Relaxed structures: R-3m Bi2Te3(0001) on P-3m1 ZrS2(0001)

3 cells of Bi2Te3(0001) on 4 of ZrS2(0001), with [1-100] along [11-20]; the film is strained by −3.3% and −3.3% in the plane and +3.8% along its normal. The learned potential PET-MAD placed the film on the substrate, for up to three pairs of terminations. DFT then relaxed up to 6 Å on each side of the interface, with the rest of the substrate held and the rest of the film rigid, and the same atoms of each slab alone.

The strained slab of R-3m Bi2Te3(0001) alone (18 Bi and 27 Te atoms), relaxed in r2SCAN+rVV10:
45
Lattice="7.3558 0 0 -3.6779 6.3703 0 0 0 43.2" pbc="T T F"
Te 4.306 0.938 6.769
Te 0.628 3.062 6.77
Te 4.306 5.186 6.77
Bi 6.76 0.942 8.55
Bi 3.082 3.064 8.55
Bi -0.596 5.188 8.551
Te 1.855 0.943 10.678
Te 5.533 3.064 10.679
Te 1.857 5.189 10.677
Bi 4.305 0.94 12.78
Bi 0.628 3.064 12.78
Bi 4.306 5.187 12.78
Te 6.757 0.942 14.571
Te 3.079 3.065 14.571
Te -0.599 5.189 14.571
Te 1.855 0.942 17.7
Te 5.533 3.065 17.7
Te 1.855 5.188 17.7
Bi 4.309 0.94 19.489
Bi 0.631 3.064 19.489
Bi 4.309 5.187 19.489
Te 6.758 0.94 21.603
Te 3.08 3.064 21.603
Te -0.598 5.187 21.603
Bi 1.854 0.94 23.71
Bi 5.531 3.064 23.71
Bi 1.854 5.187 23.71
Te 4.305 0.942 25.502
Te 0.627 3.065 25.502
Te 4.305 5.189 25.502
Te 6.759 0.942 28.631
Te 3.081 3.065 28.631
Te -0.597 5.188 28.631
Bi 1.857 0.94 30.42
Bi 5.535 3.064 30.42
Bi 1.857 5.187 30.42
Te 4.308 0.943 32.525
Te 0.63 3.067 32.525
Te 4.308 5.19 32.525
Bi 6.763 0.943 34.651
Bi 3.085 3.067 34.651
Bi -0.593 5.19 34.651
Te 1.859 0.946 36.431
Te 5.537 3.069 36.431
Te 1.859 5.192 36.431
